Relaxed structures from a DFT study of Mg on Al's site at the threading screw (c-type) dislocation in AlN (P63mc)

They can include metastable forms and reference structures, such as a clean host or a free molecule. Learned potentials proposed many of the starting structures, and made any amorphous part.

The defect in the dipole's cell (Al335MgN336, charge -1), relaxed in r2SCAN:
672
Lattice="17.0646 -18.8737 2.4891 20.2065 18.8737 -2.4891 0 0 9.9566" pbc="T T T"
N 26.644 11.691 -1.419
N 17.381 11.663 -1.321
N 15.842 14.312 -1.302
N 20.458 11.695 -1.202
N 23.551 11.702 -1.236
N 18.902 14.407 -1.094
Al 14.233 9.877 -1.012
N 22 14.408 -1.047
Al 26.67 9.888 -0.878
Al 15.803 7.214 -0.818
Al 25.111 7.202 -0.755
Al 17.354 9.876 -0.758
Al 15.797 12.53 -0.811
N 20.431 17.112 -0.793
Al 20.452 9.89 -0.651
Al 23.558 9.895 -0.692
Al 25.116 12.584 -0.676
Al 17.351 4.498 -0.554
Al 18.903 7.186 -0.645
Al 22.007 7.194 -0.624
Al 18.895 12.587 -0.617
Al 22.003 12.59 -0.572
Al 20.457 4.494 -0.469
Al 23.567 4.499 -0.533
Al 17.321 15.276 -0.508
Al 20.439 15.281 -0.387
Al 18.911 1.805 -0.232
Al 22.023 1.802 -0.23
N 4.909 4.508 -0.105
N 31.124 1.82 0
Al 1.786 0.886 0.088
Al 4.887 0.886 0.091
Al 35.935 0.881 0.129
N 7.976 4.614 0.101
Al 14.13 -0.924 0.202
Al 32.737 0.893 0.247
N 9.33 2.073 0.175
N 32.82 4.513 0.197
Al 26.568 -0.951 0.312
Al 7.933 0.93 0.253
N 9.598 7.204 0.409
Al 15.78 -3.579 0.496
Al 25.094 -3.599 0.527
Al 6.447 3.598 0.484
N 11.071 -4.495 0.602
Al 29.663 -1.461 0.627
N 11.157 4.497 0.594
N 11.158 9.889 0.556
N 29.77 -4.533 0.7
Al 11.06 1.5 0.676
N 29.7 4.524 0.657
Al 12.674 -3.526 0.826
Al 7.978 6.349 0.813
N 12.709 7.196 0.768
Al 26.611 -6.342 0.908
Al 31.293 3.529 0.875
Al 9.444 3.769 0.887
N 28.186 7.208 0.871
N 14.26 9.888 0.889
Al 28.081 -3.761 0.985
N 12.873 1.956 1.044
N 26.632 9.889 1.022
N 7.978 -4.479 1.056
N 31.464 -1.974 1.051
N 14.282 4.547 1.102
N 26.594 4.528 1.102
N 15.818 7.202 1.082
N 25.071 7.21 1.14
N 17.363 9.892 1.14
N 15.809 12.588 1.082
Al 11.136 -6.28 1.179
N 9.56 -1.735 1.222
Al 11.117 6.299 1.174
N 20.448 9.899 1.249
N 23.537 9.907 1.207
N 25.089 12.603 1.226
Al 9.575 -8.984 1.315
Al 29.741 -6.314 1.286
N 4.897 -4.469 1.347
N 28.134 1.843 1.258
N 17.347 4.468 1.345
Al 29.782 6.296 1.269
N 18.901 7.18 1.255
N 21.988 7.194 1.276
Al 12.674 8.992 1.328
N 18.903 12.608 1.281
N 21.994 12.609 1.327
N 20.441 4.474 1.432
N 23.528 4.494 1.368
N 17.344 15.314 1.383
Al 9.566 -3.615 1.512
N 6.423 -1.77 1.529
N 25.041 1.803 1.528
Al 28.222 8.993 1.461
Al 14.225 11.681 1.488
N 20.442 15.307 1.511
Al 8.017 -6.295 1.55
Al 31.317 -3.671 1.623
N 34.359 -1.742 1.646
N 15.774 1.744 1.582
Al 12.705 3.676 1.563
Al 28.187 3.694 1.574
Al 14.237 6.338 1.581
Al 26.65 6.325 1.629
Al 15.789 8.999 1.629
N 3.338 -1.765 1.67
N 18.885 1.765 1.669
N 21.987 1.772 1.672
Al 25.101 8.997 1.714
Al 26.651 11.66 1.664
Al 15.762 14.384 1.742
Al 17.337 6.291 1.816
Al 18.895 8.986 1.803
Al 21.998 8.995 1.833
Al 17.341 11.683 1.755
Al 23.55 11.692 1.842
Al 6.464 -3.605 1.916
Al 15.776 3.602 1.918
Al 25.094 3.625 1.947
Al 20.446 6.291 1.911
Al 23.548 6.304 1.854
Al 20.443 11.691 1.874
N 17.312 -0.933 1.993
N 20.435 -0.927 1.98
N 23.537 -0.927 2.01
N 1.786 0.927 1.989
N 4.892 0.933 1.997
N 35.934 0.933 2.023
Al 18.873 14.389 1.982
Al 21.992 14.385 2.029
Al 3.349 -3.596 2.076
N 14.104 -0.977 2.123
N 7.938 0.943 2.118
Al 29.383 0.864 2.099
Al 18.888 3.597 2.074
Al 21.997 3.6 2.082
Al 7.876 -0.883 2.227
N 26.586 -0.91 2.181
Al 10.669 -0.718 2.205
Al 14.143 0.943 2.19
Al 26.536 0.944 2.206
N 32.726 0.974 2.169
N 18.86 -14.375 2.331
N 18.884 -3.612 2.262
N 22.003 -3.612 2.282
Al 32.673 -0.963 2.269
Al 4.881 -0.908 2.337
N 29.564 -0.847 2.305
Al 17.325 0.907 2.337
Al 20.412 17.075 2.275
N 15.735 -14.374 2.418
N 20.439 -6.295 2.443
N 15.762 -3.618 2.392
N 25.122 -3.626 2.423
Al 1.778 -0.907 2.376
Al 35.917 -0.909 2.374
Al 20.442 0.907 2.366
Al 23.541 0.913 2.35
N 10.967 0.999 2.435
N 6.467 3.622 2.39
N 17.312 -11.687 2.513
N 20.425 -11.678 2.487
N 18.877 -8.988 2.522
N 17.326 -6.298 2.494
N 23.557 -6.301 2.543
N 23.524 -11.644 2.611
N 15.769 -8.998 2.632
N 21.986 -8.977 2.558
N 14.199 -11.673 2.687
N 25.108 -8.987 2.746
N 14.215 -6.335 2.692
N 12.644 -3.678 2.731
Al 15.753 -1.768 2.731
Al 18.885 -1.781 2.667
Al 21.998 -1.778 2.686
Al 3.339 1.783 2.675
N 9.549 3.695 2.746
N 8.023 6.326 2.713
N 26.667 -6.299 2.812
Al 25.085 -1.782 2.822
Al 6.425 1.787 2.777
Al 34.37 1.761 2.771
N 31.29 3.71 2.772
Al 17.305 -15.296 2.871
Al 20.412 -15.294 2.856
N 12.646 -8.983 2.883
Al 20.447 -4.475 2.917
N 28.21 -3.621 2.862
Al 14.194 -15.301 3.032
Al 18.872 -12.597 3.032
N 11.078 -11.665 2.986
Al 17.341 -4.477 2.969
Al 23.558 -4.476 3.008
Al 4.901 4.487 2.97
Al 15.768 -12.598 3.13
Al 21.969 -12.584 3.083
Al 17.336 -9.898 3.144
Al 20.431 -9.885 3.111
Al 18.891 -7.182 3.073
Al 21.989 -7.172 3.104
N 11.088 -6.294 3.08
Al 28.253 -1.758 3.09
Al 9.487 1.85 3.051
N 11.158 6.273 3.075
Al 23.521 -9.864 3.23
N 9.536 -8.979 3.213
Al 15.798 -7.202 3.194
N 29.784 -6.284 3.186
Al 14.251 -4.534 3.178
Al 7.972 4.523 3.232
Al 32.888 4.543 3.242
N 29.743 6.327 3.17
N 12.712 8.964 3.228
Al 14.232 -9.889 3.322
Al 25.087 -7.181 3.29
Al 26.631 -4.478 3.312
Al 12.733 -1.954 3.317
Al 12.666 -12.585 3.369
N 9.424 -3.719 3.382
Al 31.39 1.977 3.351
N 28.079 3.807 3.433
N 28.193 9.007 3.361
N 14.281 11.65 3.386
Al 26.636 -9.876 3.485
Al 12.684 -7.196 3.476
N 7.957 -6.322 3.451
N 31.314 -3.526 3.526
N 12.672 3.521 3.461
N 14.251 6.266 3.476
N 26.601 6.364 3.529
Al 9.566 7.192 3.48
N 15.816 8.964 3.526
Al 11.126 -9.888 3.618
Al 28.194 -7.185 3.601
N 25.078 9.013 3.614
Al 11.128 9.887 3.635
N 26.636 11.682 3.565
N 15.873 14.345 3.629
Al 11.105 -4.506 3.667
Al 11.073 4.493 3.691
Al 29.763 4.532 3.737
N 17.352 6.262 3.715
N 18.912 8.969 3.702
N 21.996 8.992 3.735
N 17.383 11.662 3.65
N 23.547 11.709 3.743
Al 9.569 -7.201 3.835
Al 29.732 -4.492 3.785
N 6.425 -3.572 3.826
N 10.965 -1.375 3.8
N 29.621 1.444 3.756
N 15.79 3.559 3.809
N 20.446 6.273 3.811
N 23.527 6.298 3.756
N 20.459 11.693 3.775
N 25.054 3.625 3.852
Al 12.664 7.185 3.857
Al 28.218 7.214 3.94
N 18.917 14.395 3.884
N 22.008 14.41 3.931
N 3.333 -3.568 3.976
N 26.551 1.034 3.999
N 18.889 3.57 3.972
N 21.981 3.576 3.982
Al 14.234 9.868 3.97
N 7.898 -0.867 4.073
N 14.135 0.864 4.105
Al 26.662 9.886 4.105
Al 15.808 12.548 4.145
Al 7.965 -4.589 4.172
Al 9.285 -2.051 4.208
N 4.87 -0.875 4.237
N 32.683 -0.872 4.189
N 17.318 0.874 4.23
Al 27.954 2.113 4.199
Al 14.202 4.483 4.156
Al 26.599 4.617 4.224
Al 15.781 7.182 4.16
Al 25.084 7.234 4.227
Al 17.347 9.87 4.216
N 20.459 17.11 4.178
N 1.775 -0.877 4.275
N 35.918 -0.874 4.266
N 20.435 0.879 4.265
N 23.532 0.884 4.25
Al 12.476 1.767 4.267
Al 18.889 7.182 4.331
Al 20.446 9.89 4.326
Al 23.549 9.906 4.287
Al 25.115 12.589 4.303
Al 4.894 -4.497 4.425
Al 17.32 4.488 4.421
Al 21.991 7.201 4.356
Al 18.898 12.58 4.36
Al 22.003 12.592 4.406
Al 31.007 -1.84 4.494
Al 20.438 4.494 4.509
Al 23.532 4.518 4.451
Al 17.352 15.269 4.467
N 15.816 -1.824 4.627
N 18.906 -1.81 4.566
N 22.017 -1.808 4.586
N 3.369 1.809 4.575
Al 15.719 1.799 4.602
Al 20.452 15.28 4.588
N 25.124 -1.853 4.688
Al 6.423 -1.806 4.665
Al 34.301 -1.792 4.659
N 6.508 1.808 4.678
Al 18.876 1.803 4.739
Al 25.085 1.838 4.668
N 34.438 1.821 4.665
N 17.305 -15.26 4.771
N 20.42 -15.26 4.756
N 20.461 -4.497 4.818
Al 3.33 -1.803 4.753
Al 21.994 1.804 4.753
N 14.186 -15.254 4.928
N 18.876 -12.577 4.933
N 17.346 -4.505 4.869
N 23.593 -4.508 4.912
N 9.689 1.854 4.907
N 4.933 4.498 4.872
N 15.761 -12.573 5.03
N 21.987 -12.568 4.984
N 17.334 -9.894 5.044
N 20.442 -9.882 5.012
N 18.896 -7.193 4.974
N 22.01 -7.187 5.005
N 28.889 -1.794 5.03
N 23.552 -9.87 5.129
N 15.797 -7.223 5.093
N 14.276 -4.609 5.074
N 12.919 -2.069 5.15
Al 17.363 -0.884 5.065
Al 20.464 -0.885 5.06
Al 23.599 -0.895 5.092
Mg 26.855 -0.804 5.147
Al 1.806 0.886 5.066
Al 4.923 0.882 5.08
Al 35.976 0.882 5.1
N 8.053 4.512 5.122
N 32.903 4.622 5.141
Al 17.292 -17.093 5.175
N 14.215 -9.87 5.221
N 25.135 -7.188 5.187
N 26.756 -4.466 5.203
Al 14.317 -0.928 5.228
Al 8.119 0.924 5.182
N 31.571 2.094 5.17
N 12.655 -12.526 5.26
Al 18.909 -3.577 5.34
Al 32.931 0.916 5.277
Al 18.865 -14.396 5.408
N 26.673 -9.891 5.383
N 12.656 -7.195 5.379
Al 22.023 -3.576 5.355
N 9.61 7.187 5.378
Al 15.761 -14.398 5.497
N 11.096 -9.872 5.518
N 28.249 -7.207 5.498
Al 20.45 -6.274 5.521
Al 15.807 -3.595 5.458
Al 25.134 -3.553 5.524
Al 6.472 3.579 5.478
N 11.16 9.868 5.534
Al 17.331 -11.697 5.59
Al 20.425 -11.687 5.564
Al 18.889 -8.984 5.599
Al 21.984 -8.972 5.639
Al 17.353 -6.284 5.568
Al 23.556 -6.273 5.626
N 11.094 -4.492 5.567
Al 29.849 1.459 5.617
N 11.178 4.493 5.585
N 29.741 4.521 5.64
Al 23.515 -11.666 5.697
Al 15.802 -9 5.711
N 9.541 -7.188 5.736
N 29.876 -4.549 5.682
Al 11.188 -1.498 5.651
Al 14.236 -11.671 5.76
Al 25.093 -8.976 5.821
Al 14.277 -6.343 5.785
Al 9.576 3.525 5.808
Al 8.016 6.292 5.784
N 12.707 7.179 5.754
N 28.188 7.219 5.842
Al 26.67 -6.265 5.875
Al 12.808 -3.766 5.86
Al 28.326 -3.513 5.911
Al 31.437 3.755 5.93
N 14.267 9.862 5.868
Al 12.684 -8.987 5.961
N 9.375 -1.953 6.02
N 28.043 1.947 6.028
N 14.271 4.478 6.038
N 26.644 9.91 6.004
N 15.855 12.52 6.045
Al 11.13 -11.667 6.073
Al 11.135 -6.294 6.144
N 7.966 -4.543 6.076
N 26.612 4.559 6.128
N 15.814 7.176 6.056
N 25.077 7.22 6.128
N 17.374 9.862 6.115
N 12.688 1.734 6.203
Al 11.114 6.278 6.164
Al 29.779 6.308 6.237
N 18.907 7.171 6.232
N 20.455 9.892 6.228
N 23.543 9.912 6.187
N 25.103 12.614 6.202
Al 9.577 -8.983 6.291
Al 29.759 -6.309 6.284
N 4.898 -4.462 6.325
N 17.35 4.469 6.324
N 21.996 7.187 6.257
Al 12.677 8.976 6.307
N 18.918 12.594 6.263
N 22.005 12.609 6.306
N 31.453 -1.833 6.375
N 20.451 4.469 6.411
N 23.546 4.475 6.352
Al 28.229 9.003 6.439
N 17.377 15.295 6.378
Al 9.545 -3.673 6.538
N 15.824 1.77 6.506
Al 12.683 3.615 6.495
Al 14.233 6.292 6.535
Al 14.246 11.654 6.455
N 20.465 15.306 6.488
Al 8.012 -6.333 6.552
Al 31.369 -3.685 6.619
N 34.454 -1.774 6.562
N 6.473 -1.741 6.561
N 25.147 1.731 6.581
N 18.907 1.766 6.641
Al 28.191 3.661 6.57
Al 26.659 6.345 6.626
Al 15.793 8.977 6.602
Al 26.676 11.693 6.642
N 3.359 -1.761 6.654
N 22.016 1.764 6.655
Al 25.109 9.01 6.696
Al 17.367 11.643 6.735
Al 17.341 6.288 6.794
Al 23.56 6.295 6.833
Al 18.905 8.973 6.782
Al 22.007 8.991 6.812
Al 23.564 11.697 6.82
Al 15.851 14.266 6.758
Al 6.471 -3.599 6.896
Al 15.784 3.605 6.895
Al 25.125 3.593 6.922
Al 20.453 6.286 6.89
Al 20.457 11.684 6.854
N 17.359 -0.932 6.971
N 20.468 -0.927 6.961
N 23.605 -0.943 6.995
Al 30.043 -0.885 7.017
N 1.815 0.929 6.968
N 4.937 0.934 6.976
N 35.985 0.933 7.006
Al 18.898 3.596 7.049
Al 18.906 14.376 6.962
Al 22.012 14.385 7.008
N 17.318 -17.062 7.074
Al 3.357 -3.593 7.058
N 14.312 -0.943 7.094
N 32.948 0.937 7.136
N 8.144 0.978 7.103
Al 22.01 3.593 7.063
N 18.9 -3.613 7.241
N 26.874 -1.042 7.219
Al 8.105 -0.942 7.169
Al 11.579 0.717 7.184
Al 14.372 0.883 7.205
Al 26.789 0.897 7.213
N 18.875 -14.376 7.309
N 22.017 -3.617 7.256
Al 4.922 -0.906 7.319
Al 32.962 -0.897 7.252
Al 17.366 0.908 7.311
Al 20.466 0.906 7.344
Al 23.587 0.897 7.322
N 29.984 0.862 7.312
Al 20.456 17.071 7.262
N 15.76 -14.365 7.396
N 20.447 -6.298 7.422
N 15.786 -3.621 7.364
N 25.14 -3.636 7.425
N 11.281 -1 7.413
Al 1.803 -0.905 7.354
Al 35.971 -0.909 7.35
N 6.488 3.618 7.374
N 17.324 -11.683 7.491
N 20.436 -11.684 7.466
N 18.884 -8.99 7.5
N 21.994 -8.988 7.538
N 17.336 -6.3 7.47
N 23.561 -6.307 7.525
N 23.546 -11.679 7.593
N 15.78 -8.987 7.611
Al 18.915 -1.782 7.648
Al 3.367 1.783 7.65
N 14.224 -11.638 7.661
N 25.109 -9.006 7.718
N 14.232 -6.321 7.685
N 12.703 -3.694 7.719
Al 22.033 -1.783 7.654
Al 25.189 -1.778 7.743
Al 6.497 1.769 7.713
N 9.605 3.677 7.713
N 8.035 6.333 7.676
Al 20.428 -15.296 7.833
N 26.671 -6.351 7.763
N 28.263 -3.731 7.793
Al 15.826 -1.786 7.752
Al 34.439 1.78 7.792
N 31.323 3.652 7.793
Al 17.321 -15.296 7.85
N 12.651 -8.972 7.862
Al 17.355 -4.483 7.944
Al 20.458 -4.477 7.894
Al 14.219 -15.286 7.994
Al 18.88 -12.598 8.011
N 11.092 -11.649 7.976
N 11.093 -6.269 8.045
Al 23.562 -4.48 7.985
Al 12.764 -1.849 8.025
Al 4.912 4.479 7.951
Al 15.779 -12.589 8.105
Al 21.98 -12.595 8.064
Al 17.341 -9.895 8.124
Al 20.436 -9.89 8.09
Al 18.897 -7.184 8.052
Al 21.993 -7.181 8.082
Al 31.343 1.768 8.056
N 11.161 6.293 8.066
N 29.739 6.287 8.137
Al 23.53 -9.888 8.205
N 9.541 -8.959 8.192
Al 15.809 -7.196 8.182
N 29.791 -6.335 8.182
Al 14.281 -4.519 8.205
Al 26.648 -4.548 8.232
Al 8 4.534 8.161
N 12.713 8.974 8.206
Al 14.243 -9.868 8.304
Al 25.087 -7.204 8.258
Al 9.517 1.955 8.298
Al 32.898 4.499 8.264
N 28.197 8.99 8.339
Al 12.706 -12.528 8.359
N 7.998 -6.264 8.448
N 9.577 -3.519 8.436
Al 28.131 -1.998 8.368
N 12.823 3.719 8.364
N 14.291 6.321 8.436
N 14.271 11.657 8.356
Al 26.636 -9.896 8.46
Al 12.688 -7.184 8.45
N 31.449 -3.786 8.474
N 28.199 3.541 8.474
N 26.644 6.295 8.52
Al 9.566 7.193 8.463
N 15.824 8.984 8.503
Al 11.128 -9.872 8.6
Al 28.191 -7.21 8.583
N 25.094 8.995 8.593
Al 11.123 9.876 8.614
Al 11.178 -4.49 8.664
N 29.88 -1.406 8.736
Al 11.145 4.506 8.651
Al 29.807 4.491 8.72
N 17.365 6.272 8.697
N 23.547 6.28 8.73
N 18.918 8.971 8.683
N 22.003 8.987 8.712
Al 9.587 -7.181 8.826
Al 29.77 -4.54 8.758
N 6.457 -3.557 8.787
N 11.282 1.372 8.781
N 15.821 3.572 8.805
N 25.093 3.575 8.812
N 20.458 6.271 8.79
Al 12.68 7.198 8.824
N 18.911 3.57 8.949
Al 28.232 7.195 8.929
N 3.356 -3.567 8.957
N 22.003 3.572 8.961
Al 8.046 -4.481 9.13
N 8.114 -0.864 9.084
N 32.954 -0.864 9.104
N 14.347 0.866 9.051
N 26.725 0.874 9.127
Al 31.553 -2.055 9.181
Al 9.776 -1.764 9.242
N 4.928 -0.873 9.213
N 17.373 0.875 9.211
N 20.46 0.878 9.243
N 23.564 0.871 9.214
Al 12.962 2.05 9.188
Al 26.671 4.508 9.177
Al 14.282 4.588 9.154
N 1.808 -0.877 9.254
N 35.98 -0.877 9.254
Al 28.306 1.836 9.341
Al 4.927 -4.486 9.4
N 18.877 -1.81 9.548
N 3.342 1.812 9.549
Al 6.529 -1.798 9.582
N 21.989 -1.816 9.553
N 25.071 -1.836 9.648
N 6.433 1.826 9.609
Al 15.823 1.806 9.642
Al 25.146 1.811 9.598
N 20.433 -15.26 9.733
Al 3.371 -1.801 9.724
N 15.739 -1.809 9.653
Al 34.416 -1.802 9.702
N 34.347 1.809 9.697
N 17.319 -15.258 9.751
N 17.318 -4.498 9.848
N 20.441 -4.498 9.796
N 14.207 -15.253 9.9
N 18.877 -12.575 9.912
N 23.553 -4.514 9.885
N 12.559 -1.856 9.882
N 15.763 -12.568 10.007
N 21.988 -12.576 9.964
N 17.325 -9.885 10.024
N 20.435 -9.884 9.99
N 18.882 -7.189 9.953
N 21.993 -7.191 9.982
Al 20.442 -0.887 10.036
N 23.54 -9.883 10.103
N 15.77 -7.195 10.079
N 26.625 -4.626 10.133
N 14.197 -4.513 10.096
Al 17.325 -0.882 10.054
Al 23.535 -0.887 10.063
Al 17.322 -17.09 10.158
N 14.208 -9.873 10.203
N 25.096 -7.233 10.16
N 27.945 -2.107 10.184
N 12.657 -12.556 10.258
N 12.64 -7.19 10.349
Al 18.889 -3.577 10.319
Al 21.996 -3.578 10.337
Al 18.874 -14.394 10.386
N 26.665 -9.897 10.362
Al 15.77 -14.391 10.471
Al 20.426 -11.688 10.542
N 11.092 -9.88 10.497
N 28.222 -7.224 10.486
Al 20.438 -6.274 10.499
Al 17.329 -11.691 10.569
Al 18.884 -8.982 10.578
Al 21.978 -8.976 10.614
Al 17.338 -6.277 10.551
Al 23.538 -6.283 10.599
Al 14.234 -11.677 10.746
Al 23.517 -11.673 10.667
Al 15.788 -8.986 10.691
N 9.544 -7.185 10.723
Al 25.076 -9 10.8
Al 14.235 -6.292 10.757
Al 12.679 -8.982 10.94
Al 11.124 -11.682 11.045
N 17.288 -17.063 12.059
